Relaxed structures: C2/m TaAs2(20-1) on Fm-3m Cu(110)

3 cells of TaAs2(20-1) on 8 of Cu(110), with [1-32] along [1-1-2]; the film is strained by +5.0% and −1.2% in the plane and −0.6% along its normal. The learned potential PET-MAD placed the film on the substrate, for up to three pairs of terminations. DFT then relaxed up to 6 Å on each side of the interface, with the rest of the substrate held and the rest of the film rigid, and the same atoms of each slab alone.

The interface (36 As, 80 Cu and 18 Ta atoms), relaxed in r2SCAN+rVV10:
134
Lattice="5.0479 7.1388 0 -5.0479 7.1388 0 0 0 38.4" pbc="T T F"
Cu -1.258 1.783 6.888
Cu -3.782 5.352 6.888
Cu -1.258 5.352 6.888
Cu 1.266 5.352 6.888
Cu -3.782 8.921 6.888
Cu -1.258 8.921 6.888
Cu 1.265 8.921 6.888
Cu -1.258 12.491 6.888
Cu -2.52 3.568 8.023
Cu 0.004 3.568 8.023
Cu -5.044 7.137 8.023
Cu -2.52 7.137 8.023
Cu 0.004 7.137 8.023
Cu 2.528 7.137 8.023
Cu -2.52 10.706 8.023
Cu 0.004 10.706 8.023
Cu -1.257 1.785 9.32
Cu -3.781 5.354 9.32
Cu -1.257 5.354 9.32
Cu 1.267 5.354 9.32
Cu -3.781 8.924 9.32
Cu -1.257 8.924 9.32
Cu 1.267 8.924 9.32
Cu -1.257 12.493 9.32
Cu -2.523 3.569 10.556
Cu 0.001 3.569 10.556
Cu -5.046 7.139 10.556
Cu -2.523 7.139 10.556
Cu 0.001 7.139 10.556
Cu 2.525 7.139 10.556
Cu -2.523 10.708 10.556
Cu 0.001 10.708 10.556
Cu -1.262 1.785 11.794
Cu 1.262 1.785 11.794
Cu -3.786 5.354 11.794
Cu -1.262 5.354 11.794
Cu 1.262 5.354 11.794
Cu 3.786 5.354 11.794
Cu -1.262 8.923 11.794
Cu 1.262 8.924 11.794
Cu -2.527 3.576 13.031
Cu -0.003 7.136 13.034
Cu 2.522 7.136 13.033
Cu -0.002 10.715 13.032
Cu -0.004 0.006 13.053
Cu -0.002 3.565 13.059
Cu -2.525 7.145 13.054
Cu -2.526 10.703 13.06
Cu 1.256 1.78 14.32
Cu 1.257 5.348 14.291
Cu -3.791 5.372 14.3
Cu -1.268 5.358 14.291
Cu 3.781 5.359 14.29
Cu -1.256 8.922 14.297
Cu 1.257 8.927 14.27
Cu 3.77 8.923 14.294
Cu -0.008 7.134 15.526
Cu 2.517 7.135 15.524
Cu -0.006 10.719 15.515
Cu 2.515 10.719 15.514
Cu -0.012 0.025 15.57
Cu -0.012 3.552 15.562
Cu -2.527 7.164 15.574
Cu -2.526 10.69 15.562
Cu 1.25 8.901 16.743
Cu -1.244 1.778 16.821
Cu 1.252 5.307 16.77
Cu -3.796 5.414 16.8
Cu -1.262 5.358 16.791
Cu 3.765 5.357 16.787
Cu -1.301 8.918 16.827
Cu 1.253 1.808 16.896
Cu -0.002 10.711 17.922
Cu 2.497 10.705 17.918
Cu 0.018 7.141 17.992
Cu 2.486 7.143 17.987
Cu -0.046 3.6 18.106
Cu 2.54 3.603 18.111
Cu -2.503 7.098 18.115
Cu 5.004 7.103 18.108
As 1.228 8.95 19.375
As -3.819 5.439 19.539
As -0.449 5.5 19.637
As 2.904 5.502 19.641
As -0.433 1.664 19.706
As -2.158 8.802 19.712
Ta -2.108 3.519 20.508
Ta -0.484 10.66 20.509
Ta 1.229 3.532 20.552
Ta -2.149 6.428 21.484
Ta 1.226 6.445 21.503
Ta -0.443 13.568 21.484
As -0.454 8.455 22.046
As 2.909 8.454 22.047
As -3.82 8.457 22.061
As -0.457 4.475 22.381
As 2.911 4.476 22.382
As 1.228 11.58 22.354
As -2.142 6.109 24.209
As 1.227 6.109 24.215
As -0.452 13.247 24.209
As 1.231 2.079 24.443
As -0.452 9.218 24.443
As 2.913 9.218 24.443
Ta -0.457 4.1 25.035
Ta -2.139 11.239 25.035
Ta 1.226 11.239 25.035
Ta -3.82 7.055 26.109
Ta -0.455 7.055 26.109
Ta 2.91 7.055 26.109
As -0.456 1.937 26.701
As -2.138 9.076 26.701
As 1.227 9.076 26.701
As -2.139 5.016 26.939
As 1.226 5.016 26.939
As -0.456 12.155 26.939
As -3.823 6.762 28.77
As -0.458 6.762 28.77
As 2.907 6.762 28.77
As -0.456 2.72 29.108
As -2.139 9.858 29.108
As 1.226 9.858 29.108
Ta -2.141 4.754 29.668
Ta 1.225 4.754 29.668
Ta -0.458 11.893 29.668
Ta -2.145 7.652 30.631
Ta 1.22 7.652 30.631
Ta 4.585 7.652 30.631
As 1.224 2.48 31.262
As -0.459 9.619 31.262
As 2.907 9.619 31.262
As -3.826 5.773 31.563
As -0.46 5.773 31.563
As 2.905 5.773 31.563

The strained slab of C2/m TaAs2(20-1) alone (36 As and 18 Ta atoms), relaxed in r2SCAN+rVV10:
54
Lattice="5.0479 7.1388 0 -5.0479 7.1388 0 0 0 25.6" pbc="T T F"
As -3.826 5.425 6.785
As -0.461 5.425 6.786
As 2.904 5.425 6.785
As -0.461 1.596 7.069
As -2.144 8.735 7.069
As 1.222 8.735 7.07
Ta -2.143 3.542 7.74
Ta 1.222 3.542 7.74
Ta -0.461 10.681 7.74
Ta -2.144 6.427 8.692
Ta 1.222 6.427 8.692
Ta -0.461 13.566 8.692
As -3.826 8.465 9.236
As -0.461 8.465 9.236
As 2.905 8.465 9.236
As -0.461 4.463 9.588
As 2.904 4.463 9.588
As 1.222 11.601 9.588
As -2.144 6.145 11.428
As 1.222 6.145 11.428
As -0.461 13.284 11.428
As 1.226 2.113 11.675
As -0.457 9.252 11.675
As 2.908 9.252 11.675
Ta -0.462 4.135 12.267
Ta 2.903 4.135 12.267
Ta 1.221 11.273 12.267
Ta -3.826 7.089 13.34
Ta -0.46 7.089 13.34
Ta 2.905 7.089 13.34
As -0.461 1.971 13.932
As -2.144 9.11 13.932
As 1.222 9.11 13.932
As -2.144 5.051 14.17
As 1.221 5.051 14.17
As -0.461 12.189 14.17
As -3.828 6.796 16.001
As -0.463 6.796 16.001
As 2.902 6.796 16.001
As -0.462 2.754 16.34
As -2.144 9.893 16.34
As 1.221 9.893 16.34
Ta -2.146 4.788 16.9
Ta 1.219 4.788 16.9
Ta -0.463 11.927 16.9
Ta -2.15 7.686 17.862
Ta 1.215 7.686 17.862
Ta 4.58 7.686 17.862
As 1.219 2.515 18.493
As -0.464 9.653 18.493
As 2.901 9.653 18.493
As -3.831 5.807 18.795
As -0.466 5.807 18.795
As 2.9 5.807 18.795
